Relaxed structures from a DFT study of an O vacancy holding one H in amorphous In-Ga-Zn oxide (In:Ga:Zn = 2:1:1)

They can include metastable forms and reference structures, such as a clean host or a free molecule. Learned potentials proposed many of the starting structures, and made any amorphous part.

A periodic cell (Ga18HIn36O98Zn18, charge +1), relaxed in r2SCAN:
171
Lattice="13.0015 0 0 0 13.0015 0 0 0 13.0015" pbc="T T T"
O 0.516 0.473 0.004
In 2.717 3.659 0.137
O 12.1 6.334 0.067
Zn 7.269 2.829 0.153
O 0.717 4.149 0.324
O 7.812 6.305 0.352
Ga 2.199 12.666 0.366
In 1.149 6.382 0.536
O 11.269 11.47 0.55
In 9.553 12.697 0.474
O 6.601 0.969 0.581
O 9.576 8.798 0.619
Ga 7.825 8.147 0.658
O 4.377 10.649 0.725
O 5.678 3.97 0.809
In 3.849 8.624 0.764
Ga 9.197 5.223 0.9
O 3.16 5.546 0.92
O 5.409 7.322 1.04
Zn 4.726 1.417 1.082
O 1.863 8.276 1.156
O 11.372 3.599 1.408
O 1.136 11.29 1.382
Ga 9.985 2.462 1.599
O 8.448 3.643 1.675
O 12.113 8.701 1.708
O 3.29 0.036 1.837
In 12.536 12.721 1.805
Ga 0.785 9.535 1.899
In 10.445 9.988 2.111
O 8.924 11.516 2.088
O 10.614 0.782 2.162
O 2.412 3.253 2.325
O 9.969 6.048 2.342
O 7.323 8.836 2.337
In 0.194 3.521 2.441
Zn 6.815 0.696 2.621
Ga 2.892 5.007 2.749
O 1.061 5.644 2.72
Zn 7.296 10.686 2.697
In 4.189 11.329 2.707
O 5.407 2.07 2.846
In 6.223 4.044 2.843
O 0.444 1.323 2.917
Zn 11.318 7.318 2.886
Zn 2.514 1.45 3.005
O 4.196 9.056 3.048
In 5.761 7.559 3.108
O 6.084 11.988 3.291
O 11.582 11.406 3.418
O 4.575 5.446 3.505
O 7.256 5.804 3.573
O 8.354 1.075 3.767
Ga 9.083 5.417 3.807
O 10.069 8.7 3.815
O 0.906 9.472 3.773
In 9.751 12.539 3.864
O 9.74 3.738 4.257
O 3.396 1.049 4.604
O 3.322 11.279 4.589
O 12.745 3.415 4.745
In 0.913 6.299 4.728
O 11.869 6.546 4.659
Zn 8.344 9.165 4.674
Ga 12.786 10.644 4.698
Zn 5.128 1.836 4.844
O 6.794 3.295 4.789
In 2.843 9.29 4.77
O 8.372 11.149 4.757
In 12.741 1.172 4.928
Ga 8.493 2.503 4.908
O 2.29 4.559 4.916
O 6.599 8.073 5.039
H 10.989 0.68 5.107
O 2.74 7.219 5.08
O 0.689 12.211 5.115
Zn 11.229 4.493 5.347
O 9.321 6.196 5.521
Zn 6.766 11.918 5.484
Ga 2.505 12.719 5.457
In 4.121 5.265 5.566
Zn 7.323 6.35 5.573
In 10.685 7.999 5.823
O 5.942 0.503 6.035
O 11.857 9.791 6.043
O 1.37 1.507 6.202
O 4.65 3.415 6.471
In 1.226 3.647 6.49
O 8.837 8.782 6.566
O 4.035 9.207 6.625
O 8.649 2.409 6.716
Zn 6.761 3.421 6.804
O 1.55 9.381 6.763
O 0.911 6.058 6.875
In 5.982 8.75 6.939
O 4.655 6.461 7.14
O 7.269 5.32 7.205
In 2.642 7.471 7.229
O 6.731 10.702 7.207
O 11.21 4.64 7.29
O 2.962 12.474 7.318
In 9.29 5.552 7.803
In 8.934 10.427 7.761
In 5.045 0.551 7.855
In 12.921 10.192 7.893
O 10.663 7.216 7.952
In 3.01 10.474 8.004
O 9.484 12.372 7.96
O 12.654 12.383 8.002
In 1.255 0.737 8.165
O 0.221 2.717 8.167
Ga 4.002 3.424 8.208
O 6.424 2.279 8.338
O 2.443 4.388 8.311
In 8.322 1.114 8.358
In 12.517 6.111 8.388
O 3.505 1.684 8.732
O 10.935 10.201 8.791
In 11.339 3.216 8.934
In 6.027 6.041 8.869
O 6.162 8.104 8.911
Ga 11.077 12.598 8.948
O 6.551 12.75 9.063
O 10.412 1.375 9.165
O 12.842 8.051 9.175
Ga 6.32 10.925 9.196
O 2.928 7.575 9.267
O 9.485 4.108 9.388
O 5.117 4.248 9.431
Ga 11.023 8.459 9.391
O 1.443 10.377 9.397
O 4.571 10.382 9.354
O 7.936 10.06 9.632
Zn 1.184 3.522 9.746
O 8.032 6.274 9.729
O 12.56 4.736 10.004
Ga 6.38 2.913 10.134
O 1.256 1.311 10.248
Zn 4.614 8.438 10.153
Zn 8.01 8.134 10.33
O 7.98 1.739 10.432
In 3.081 5.722 10.369
In 1.434 8.652 10.641
Ga 8.676 4.927 10.824
O 10.046 8.001 10.816
O 11.726 12.58 10.769
In 3.295 1.385 10.899
O 2.692 3.746 11.01
O 4.981 6.483 10.951
O 5.33 1.705 11.061
Zn 9.812 1.832 11.097
O 11.716 2.466 11.309
O 5.949 11.345 11.322
Ga 12.822 0.976 11.377
In 6.799 0.253 11.473
O 7.121 4.095 11.467
O 1.678 6.742 11.525
O 3.516 9.185 11.647
Zn 7.776 10.443 11.678
O 3.043 12.321 11.738
O 12.745 9.333 11.788
Ga 4.241 10.914 11.848
Zn 12.124 11.068 11.83
O 8.565 12.123 11.808
O 7.173 8.714 12.039
O 9.857 4.806 12.224
In 11.949 4.378 12.255
In 11.236 8.101 12.569
In 5.821 5.731 12.719
O 3.186 1.699 12.956
O 9.3 1.739 12.988

A periodic cell (Ga18HIn36O98Zn18, charge +1), relaxed in HSE06:
171
Lattice="13.0015 0 0 0 13.0015 0 0 0 13.0015" pbc="T T T"
In 2.652 3.659 0.1
O 12.1 6.344 0.051
Zn 7.257 2.862 0.169
O 0.689 4.175 0.32
O 7.826 6.32 0.377
Ga 2.183 12.618 0.369
O 11.284 11.471 0.55
In 9.574 12.676 0.463
O 6.598 1.006 0.571
In 1.128 6.394 0.572
O 9.617 8.795 0.632
Ga 7.875 8.16 0.674
O 4.334 10.654 0.746
O 5.722 4.023 0.846
In 3.845 8.633 0.779
Ga 9.205 5.216 0.903
O 3.13 5.517 0.898
Zn 4.717 1.44 1.075
O 5.364 7.31 1.089
O 1.878 8.269 1.195
O 11.389 3.591 1.412
O 1.123 11.28 1.378
Ga 10.011 2.446 1.558
O 8.49 3.621 1.642
O 12.127 8.696 1.723
O 3.281 0.045 1.808
In 12.533 12.717 1.798
Ga 0.791 9.528 1.918
In 10.47 9.982 2.121
O 8.954 11.503 2.07
O 10.623 0.772 2.155
O 2.37 3.248 2.309
O 7.332 8.854 2.328
O 9.958 6.041 2.352
In 0.186 3.519 2.451
Zn 6.804 0.725 2.622
Ga 2.879 4.994 2.722
O 1.058 5.64 2.736
Zn 7.319 10.711 2.708
In 4.182 11.35 2.72
O 5.384 2.083 2.85
O 0.424 1.306 2.91
In 6.179 4.063 2.88
Zn 11.31 7.311 2.9
Zn 2.49 1.441 2.988
In 5.787 7.606 3.12
O 4.216 9.075 3.071
O 6.072 12.004 3.251
O 11.578 11.402 3.418
O 4.531 5.4 3.527
O 7.236 5.815 3.585
O 8.365 1.075 3.753
Ga 9.066 5.427 3.817
O 10.087 8.706 3.823
O 0.92 9.484 3.781
In 9.747 12.54 3.833
O 9.726 3.761 4.28
O 3.351 1.047 4.598
O 3.302 11.278 4.583
O 12.732 3.37 4.742
O 11.881 6.539 4.67
Zn 8.375 9.18 4.708
Ga 12.783 10.633 4.7
O 8.345 11.16 4.699
Zn 5.088 1.83 4.847
O 6.81 3.293 4.773
In 0.92 6.291 4.755
In 2.85 9.287 4.774
In 12.719 1.134 4.907
Ga 8.498 2.499 4.893
O 2.243 4.551 4.939
H 10.973 0.662 5.11
O 2.733 7.226 5.084
O 6.611 8.09 5.061
O 0.672 12.198 5.104
Zn 11.237 4.484 5.345
O 9.317 6.22 5.52
Zn 6.767 11.918 5.495
Ga 2.481 12.713 5.463
In 4.066 5.247 5.58
Zn 7.323 6.359 5.583
In 10.705 7.993 5.829
O 5.9 0.484 6.026
O 11.884 9.764 6.048
O 1.33 1.447 6.2
O 4.668 3.405 6.453
In 1.223 3.551 6.457
O 8.897 8.817 6.576
O 4.028 9.206 6.628
O 8.636 2.361 6.697
Zn 6.77 3.418 6.788
O 1.563 9.397 6.785
O 0.917 6.165 6.895
In 5.963 8.764 6.943
O 4.628 6.433 7.136
O 7.286 5.319 7.211
In 2.642 7.48 7.241
O 6.758 10.686 7.2
O 11.212 4.646 7.287
O 2.931 12.474 7.324
In 9.299 5.557 7.803
In 8.955 10.417 7.809
In 5.073 0.578 7.862
In 12.922 10.177 7.9
O 10.668 7.203 7.96
In 3.005 10.488 7.999
O 9.482 12.361 8.003
O 12.652 12.358 8.016
In 1.235 0.715 8.169
O 0.189 2.668 8.155
Ga 4.005 3.417 8.191
O 2.401 4.273 8.153
O 6.444 2.283 8.337
In 8.333 1.116 8.362
In 12.524 6.117 8.373
O 3.542 1.673 8.742
O 10.943 10.175 8.794
In 11.347 3.231 8.926
In 6.021 6.029 8.852
O 6.145 8.077 8.885
Ga 11.085 12.621 8.949
O 6.561 12.745 9.039
O 10.419 1.392 9.152
O 12.839 8.043 9.191
Ga 6.321 10.932 9.17
O 2.927 7.547 9.29
O 4.585 10.371 9.313
O 9.505 4.128 9.383
O 5.116 4.248 9.41
Ga 11.028 8.442 9.395
O 1.45 10.365 9.397
O 7.91 10.04 9.635
Zn 1.208 3.549 9.667
O 8.017 6.265 9.737
O 12.574 4.745 9.972
Ga 6.377 2.909 10.127
Zn 4.614 8.454 10.135
O 1.285 1.302 10.24
O 7.985 1.728 10.422
Zn 8.017 8.113 10.362
In 3.099 5.805 10.509
In 1.419 8.669 10.638
Ga 8.674 4.918 10.818
O 10.055 8.002 10.823
O 11.738 12.605 10.763
In 3.311 1.348 10.889
O 5.336 1.686 11.037
O 2.664 3.83 10.973
O 5.013 6.484 10.993
Zn 9.83 1.821 11.08
O 11.741 2.484 11.298
O 5.929 11.375 11.32
Ga 12.843 0.997 11.368
In 6.812 0.268 11.487
O 7.128 4.08 11.459
O 1.672 6.817 11.587
O 3.544 9.193 11.655
Zn 7.736 10.449 11.662
O 3.044 12.317 11.75
O 12.736 9.348 11.781
Zn 12.137 11.092 11.83
O 8.542 12.117 11.831
Ga 4.246 10.918 11.875
O 7.194 8.711 12.068
In 11.946 4.394 12.238
O 9.859 4.818 12.218
In 11.251 8.109 12.561
In 5.848 5.765 12.758
O 3.209 1.747 12.917
O 0.522 0.455 12.993
O 9.356 1.694 12.965

A periodic cell (Ga18In36O99Zn18), relaxed in r2SCAN:
171
Lattice="13.0015 0 0 0 13.0015 0 0 0 13.0015" pbc="T T T"
O 0.493 0.456 0.033
O 3.194 1.673 0.052
O 12.083 6.335 0.087
Zn 7.233 2.848 0.17
In 2.774 3.669 0.224
O 0.742 4.16 0.304
O 7.786 6.283 0.445
Ga 2.177 12.644 0.403
In 9.535 12.667 0.431
O 11.24 11.424 0.522
O 6.625 0.962 0.588
In 1.126 6.396 0.578
Ga 7.758 8.132 0.71
O 9.543 8.718 0.65
O 5.653 3.98 0.842
In 3.83 8.645 0.751
O 4.381 10.664 0.751
Ga 9.189 5.211 0.948
O 3.15 5.594 0.974
O 5.432 7.392 1.037
Zn 4.746 1.344 1.128
O 1.861 8.293 1.182
O 11.391 3.554 1.363
O 1.11 11.28 1.401
Ga 9.993 2.427 1.5
O 8.475 3.593 1.666
O 12.102 8.684 1.703
In 12.487 12.691 1.798
O 3.269 0.002 1.88
Ga 0.766 9.529 1.925
O 8.88 11.475 2.041
O 10.555 0.743 2.099
In 10.416 9.951 2.094
O 2.417 3.272 2.337
In 0.199 3.541 2.417
O 10.018 5.958 2.402
O 7.293 8.808 2.413
Zn 6.896 0.703 2.622
O 0.974 5.682 2.69
Zn 7.26 10.678 2.743
O 5.479 2.052 2.847
Ga 2.873 5.06 2.813
In 4.171 11.316 2.759
O 0.393 1.315 2.876
In 6.155 4.049 2.909
Zn 11.327 7.287 2.89
Zn 2.433 1.435 2.96
O 4.144 9.111 3.085
In 5.633 7.579 3.151
O 6.061 12.026 3.282
O 4.628 5.603 3.444
O 11.541 11.368 3.385
O 7.366 5.581 3.681
O 10.081 8.667 3.821
O 0.869 9.452 3.791
In 9.691 12.468 3.843
O 8.307 1.088 3.871
Ga 9.179 5.282 3.881
O 9.96 3.679 4.345
O 3.277 1.093 4.592
Zn 8.329 9.084 4.637
O 12.884 3.406 4.711
O 2.416 4.684 4.682
In 0.971 6.373 4.704
O 11.912 6.548 4.694
Ga 12.733 10.625 4.684
O 8.276 11.074 4.691
O 3.327 11.33 4.668
Zn 5.05 1.723 4.771
In 12.705 1.146 4.894
In 2.793 9.36 4.864
O 6.605 7.988 5.038
Ga 9.331 2.095 5.053
O 5.867 3.561 5.087
O 2.729 7.319 5.109
O 0.636 12.186 5.059
O 10.703 0.826 5.154
Zn 11.448 4.572 5.365
In 4.32 4.964 5.537
Zn 6.737 11.934 5.488
Ga 2.428 12.755 5.505
O 9.373 6.161 5.553
Zn 7.356 6.28 5.585
In 10.681 7.98 5.842
O 5.858 0.494 6.038
O 11.824 9.789 6.05
O 1.285 1.383 6.219
In 1.465 3.532 6.287
O 8.813 8.76 6.574
O 8.642 2.377 6.701
Zn 6.943 3.335 6.68
O 3.562 3.364 6.727
O 4.076 9.146 6.683
O 1.039 5.868 6.8
O 1.566 9.493 6.758
In 6.058 8.769 6.92
O 4.708 6.275 7.091
O 7.354 5.242 7.218
In 2.809 7.323 7.242
O 6.774 10.72 7.203
O 11.286 4.602 7.301
O 2.966 12.515 7.371
In 9.369 5.516 7.82
In 8.981 10.375 7.811
In 4.959 0.679 7.863
O 10.751 7.164 7.931
In 12.93 10.252 7.872
In 3.021 10.46 8.028
O 12.67 12.43 8.037
O 9.471 12.336 8.057
In 1.288 0.802 8.248
O 0.462 2.862 8.188
In 8.29 1.073 8.347
O 6.413 2.315 8.252
In 12.68 6.036 8.348
Ga 3.73 3.589 8.515
O 2.426 4.857 8.833
In 6.07 6 8.833
O 10.969 10.123 8.786
O 3.439 1.741 8.89
In 11.472 3.212 8.931
O 6.182 8.057 8.87
Ga 11.091 12.659 8.949
O 6.497 12.797 9.029
O 10.449 1.425 9.095
O 12.923 7.977 9.15
Ga 6.326 10.973 9.148
O 2.971 7.718 9.266
O 9.578 4.097 9.428
O 5.169 4.24 9.45
Ga 11.112 8.379 9.378
O 1.422 10.436 9.41
O 4.602 10.396 9.351
O 7.901 10.048 9.634
O 8.054 6.25 9.736
Zn 1.207 3.622 9.925
Ga 6.383 2.905 10.099
O 12.553 4.761 10.059
Zn 4.66 8.476 10.132
O 1.225 1.341 10.332
Zn 8.034 8.111 10.34
O 7.98 1.736 10.368
In 3.099 5.846 10.537
In 1.442 8.702 10.614
Ga 8.698 4.902 10.831
O 10.066 7.978 10.782
O 11.679 12.604 10.784
In 3.286 1.404 11.004
Zn 9.811 1.89 11.027
O 5.031 6.518 10.99
O 5.35 1.712 11.07
O 2.797 3.717 11.141
O 11.708 2.479 11.304
O 5.941 11.377 11.339
Ga 12.793 0.979 11.422
In 6.812 0.271 11.477
O 7.143 4.066 11.473
O 1.666 6.847 11.598
O 3.54 9.211 11.648
O 12.69 9.319 11.724
Zn 7.727 10.432 11.672
Zn 12.072 11.051 11.782
O 8.552 12.1 11.764
O 3.023 12.321 11.775
Ga 4.247 10.938 11.879
O 7.186 8.69 12.05
In 11.94 4.387 12.273
O 9.848 4.834 12.259
In 11.209 8.085 12.561
In 5.819 5.742 12.762
O 9.298 1.71 12.904

A periodic cell (Ga18HIn36O98Zn18, net moment 1 μB), relaxed in r2SCAN:
171
Lattice="13.0015 0 0 0 13.0015 0 0 0 13.0015" pbc="T T T"
O 0.475 0.419 0.032
O 3.236 1.699 0.046
In 2.737 3.669 0.148
O 12.09 6.364 0.059
Zn 7.284 2.874 0.179
O 0.746 4.224 0.289
O 7.728 6.279 0.437
Ga 2.174 12.648 0.409
In 1.151 6.438 0.519
In 9.544 12.7 0.507
O 9.519 8.737 0.617
O 11.258 11.485 0.597
O 6.678 0.989 0.65
Ga 7.72 8.137 0.673
In 3.863 8.698 0.726
O 3.294 5.599 0.787
O 4.53 10.678 0.751
O 5.699 3.939 0.891
Ga 9.155 5.243 0.946
O 5.468 7.468 1.021
Zn 4.795 1.429 1.146
O 1.888 8.351 1.073
O 11.414 3.593 1.337
Ga 10.037 2.46 1.542
O 1.149 11.314 1.454
O 8.5 3.603 1.693
O 12.109 8.703 1.66
O 3.324 0.028 1.871
Ga 0.777 9.542 1.863
In 12.518 12.78 1.904
In 10.405 9.942 2.066
O 8.883 11.499 2.106
O 10.541 0.779 2.21
O 2.513 3.324 2.276
In 0.233 3.556 2.388
O 10.031 6.01 2.36
O 7.319 8.821 2.409
O 1.175 5.799 2.604
Zn 6.964 0.72 2.737
Ga 2.994 5.129 2.69
In 4.204 11.337 2.734
O 0.445 1.421 2.815
Zn 2.385 1.428 2.824
Zn 7.257 10.676 2.765
O 5.534 2.037 2.925
In 6.21 4.065 2.942
Zn 11.386 7.304 2.87
In 5.658 7.63 3.143
O 4.163 9.162 3.078
O 6.085 12.046 3.33
O 4.721 5.676 3.371
O 11.581 11.295 3.373
O 7.444 5.57 3.702
O 0.908 9.355 3.723
O 10.096 8.681 3.813
Ga 9.264 5.337 3.872
In 9.724 12.362 3.933
O 8.448 1.054 4.053
O 10.046 3.72 4.299
O 0.118 3.892 4.563
O 2.615 4.666 4.563
O 11.924 6.565 4.633
Zn 8.342 9.059 4.637
Ga 12.718 10.408 4.628
O 3.242 11.401 4.59
O 3.034 1.328 4.668
In 0.998 6.179 4.718
O 8.236 11.046 4.747
Zn 4.954 1.81 4.8
In 2.808 9.34 4.813
O 6.608 7.978 5.04
Ga 9.35 2.249 5.124
O 5.843 3.638 5.103
O 2.786 7.265 5.068
O 0.59 11.936 5.177
Zn 11.533 4.556 5.416
In 1.81 2.966 5.506
Zn 6.653 11.917 5.503
Ga 2.306 12.748 5.475
H 10.907 1.694 5.64
In 4.353 5.133 5.551
O 9.396 6.14 5.58
Zn 7.391 6.281 5.583
In 10.694 7.91 5.835
In 12.132 0.25 5.893
O 5.716 0.493 5.98
O 11.812 9.709 6.061
O 0.986 1.21 6.245
O 8.827 8.725 6.562
O 4.079 9.237 6.615
O 8.61 2.458 6.743
O 3.585 3.369 6.655
Zn 6.89 3.397 6.713
O 1.592 9.489 6.731
O 0.923 6.349 6.83
In 6.006 8.706 6.931
O 4.719 6.409 7.13
O 7.335 5.283 7.242
In 2.715 7.431 7.222
O 6.727 10.686 7.171
O 11.278 4.604 7.33
O 2.921 12.565 7.32
In 8.909 10.409 7.698
In 4.941 0.726 7.856
In 9.359 5.511 7.856
In 12.933 10.141 7.86
O 9.45 12.374 7.878
O 12.508 12.477 7.884
O 10.707 7.191 7.978
In 3.026 10.518 7.985
In 1.312 0.81 8.323
O 6.409 2.332 8.257
In 8.272 1.095 8.378
O 0.369 2.695 8.447
Ga 3.607 3.628 8.449
In 12.64 6.108 8.37
O 2.369 4.957 8.766
O 10.93 10.259 8.77
O 3.399 1.774 8.862
In 6.047 6.01 8.886
O 6.198 8.083 8.917
O 6.501 12.815 8.939
In 11.425 3.184 8.977
Ga 10.985 12.518 9
O 10.384 1.346 9.144
O 12.855 8.137 9.14
Ga 6.321 11 9.132
O 2.963 7.81 9.261
O 4.59 10.442 9.322
O 9.53 4.061 9.44
O 5.09 4.233 9.395
Ga 11.03 8.482 9.364
O 1.405 10.523 9.354
O 7.923 10.107 9.59
O 8.05 6.25 9.751
Zn 1.142 3.753 9.872
Ga 6.323 2.913 10.098
O 12.472 4.847 10.066
Zn 4.651 8.521 10.122
Zn 7.987 8.137 10.309
O 1.3 0.969 10.391
O 7.948 1.736 10.408
In 3.078 5.892 10.486
In 1.439 8.783 10.602
Ga 8.653 4.884 10.845
O 10.025 8.094 10.788
O 11.671 12.558 10.772
In 3.272 1.384 10.996
O 5.011 6.5 10.995
O 5.327 1.68 11.051
Zn 9.81 1.838 11.05
O 2.704 3.695 11.056
O 11.741 2.471 11.289
O 5.989 11.411 11.28
Ga 12.796 0.945 11.406
In 6.829 0.298 11.548
O 7.09 4.056 11.465
O 1.629 6.883 11.528
O 3.567 9.261 11.641
Zn 7.794 10.458 11.633
O 12.733 9.366 11.783
O 8.587 12.136 11.815
O 3.085 12.314 11.834
Ga 4.32 10.965 11.89
Zn 12.105 11.094 11.893
O 7.174 8.741 12.02
In 11.919 4.407 12.27
O 9.818 4.844 12.261
In 11.21 8.109 12.54
In 5.683 5.733 12.839
O 9.353 1.728 12.939

A periodic cell (Ga18HIn36O98Zn18, net moment 1 μB), relaxed in HSE06:
171
Lattice="13.0015 0 0 0 13.0015 0 0 0 13.0015" pbc="T T T"
O 0.475 0.406 0.017
O 3.258 1.73 0.043
O 12.112 6.372 0.037
Zn 7.252 2.913 0.189
In 2.717 3.674 0.154
O 0.742 4.24 0.292
Ga 2.163 12.627 0.409
O 7.701 6.284 0.48
In 1.157 6.442 0.527
In 9.573 12.67 0.497
O 6.675 1.024 0.643
O 9.553 8.708 0.641
O 11.276 11.471 0.591
Ga 7.758 8.137 0.699
In 3.84 8.728 0.71
O 3.29 5.583 0.798
O 4.484 10.697 0.755
O 5.712 3.994 0.92
Ga 9.136 5.238 0.949
O 5.403 7.488 1.057
O 1.888 8.353 1.085
Zn 4.791 1.431 1.155
O 11.434 3.578 1.325
O 1.135 11.311 1.44
Ga 10.062 2.439 1.492
O 8.534 3.574 1.647
O 12.119 8.698 1.668
O 3.31 0.033 1.861
Ga 0.778 9.542 1.872
In 12.516 12.781 1.891
In 10.429 9.935 2.07
O 8.913 11.481 2.094
O 10.551 0.766 2.192
O 2.498 3.335 2.283
In 0.236 3.552 2.384
O 10.029 5.983 2.364
O 7.3 8.825 2.407
O 1.18 5.812 2.609
Zn 6.963 0.738 2.737
Ga 2.987 5.138 2.696
In 4.198 11.357 2.741
O 0.436 1.421 2.781
Zn 2.37 1.431 2.818
Zn 7.275 10.691 2.76
O 5.533 2.055 2.93
Zn 11.368 7.297 2.874
In 6.169 4.085 2.97
O 4.157 9.201 3.104
In 5.623 7.676 3.158
O 6.078 12.058 3.292
O 4.715 5.702 3.393
O 11.583 11.301 3.369
O 7.465 5.502 3.729
O 0.915 9.394 3.725
O 10.101 8.682 3.809
Ga 9.28 5.313 3.882
In 9.73 12.357 3.912
O 8.472 1.045 4.036
O 10.058 3.708 4.332
O 0.131 3.882 4.549
O 2.613 4.685 4.57
O 11.94 6.57 4.64
Ga 12.719 10.431 4.63
O 3.229 11.421 4.588
O 3.012 1.338 4.666
In 1.003 6.191 4.719
Zn 8.355 9.075 4.659
O 8.22 11.058 4.708
Zn 4.94 1.804 4.8
In 2.795 9.367 4.821
O 6.608 7.976 5.049
Ga 9.354 2.23 5.12
O 5.814 3.636 5.123
O 2.753 7.302 5.074
O 0.581 11.965 5.171
Zn 11.555 4.543 5.42
In 1.811 2.974 5.497
Zn 6.649 11.907 5.514
Ga 2.299 12.759 5.483
In 4.341 5.122 5.566
O 9.413 6.147 5.575
Zn 7.411 6.282 5.573
H 10.923 1.694 5.662
In 10.71 7.913 5.827
In 12.14 0.263 5.903
O 5.677 0.469 5.978
O 11.836 9.698 6.053
O 0.979 1.233 6.255
O 8.882 8.748 6.556
O 4.058 9.248 6.619
O 8.587 2.401 6.725
O 3.552 3.383 6.664
Zn 6.899 3.398 6.719
O 1.587 9.514 6.738
O 0.938 6.332 6.835
In 5.966 8.691 6.928
O 4.713 6.409 7.114
O 7.357 5.285 7.244
In 2.708 7.442 7.214
O 6.747 10.642 7.157
O 11.285 4.597 7.332
O 2.898 12.569 7.327
In 8.924 10.383 7.742
In 9.373 5.51 7.849
In 4.942 0.736 7.858
In 12.924 10.13 7.861
O 9.443 12.348 7.934
O 12.505 12.483 7.88
O 10.714 7.172 7.974
In 3.007 10.53 7.989
In 1.317 0.828 8.322
O 6.412 2.319 8.255
In 8.263 1.073 8.373
In 12.643 6.098 8.356
O 0.363 2.689 8.474
Ga 3.613 3.628 8.457
O 2.384 4.952 8.79
O 10.938 10.214 8.761
O 3.411 1.776 8.864
In 6.055 6.002 8.879
O 6.171 8.06 8.898
O 6.496 12.792 8.879
In 11.433 3.199 8.987
Ga 10.997 12.557 8.995
O 10.389 1.368 9.121
O 12.858 8.108 9.134
Ga 6.315 10.989 9.094
O 2.949 7.797 9.253
O 4.59 10.436 9.289
O 9.546 4.081 9.434
O 5.115 4.229 9.373
Ga 11.041 8.452 9.363
O 1.393 10.493 9.351
O 7.895 10.083 9.593
O 8.036 6.243 9.763
Zn 1.142 3.764 9.881
Ga 6.33 2.893 10.091
O 12.477 4.862 10.058
Zn 4.63 8.524 10.101
Zn 8 8.115 10.349
O 1.316 0.959 10.385
O 7.95 1.691 10.39
In 3.08 5.893 10.494
In 1.422 8.761 10.586
Ga 8.656 4.877 10.841
O 10.04 8.079 10.791
O 11.676 12.573 10.761
In 3.275 1.397 11.004
O 5.331 1.653 11.024
Zn 9.819 1.816 11.029
O 5 6.475 11.02
O 2.704 3.697 11.069
O 11.763 2.487 11.278
O 5.965 11.439 11.271
Ga 12.809 0.958 11.395
O 7.117 4.013 11.448
O 1.663 6.9 11.549
In 6.834 0.304 11.576
O 3.576 9.279 11.632
Zn 7.738 10.46 11.621
O 12.72 9.36 11.755
O 3.082 12.332 11.839
Ga 4.309 10.983 11.891
Zn 12.12 11.101 11.882
O 8.554 12.118 11.853
O 7.193 8.728 12.055
In 11.915 4.416 12.277
O 9.817 4.876 12.262
In 11.222 8.105 12.536
O 9.418 1.67 12.909
In 5.64 5.78 12.888
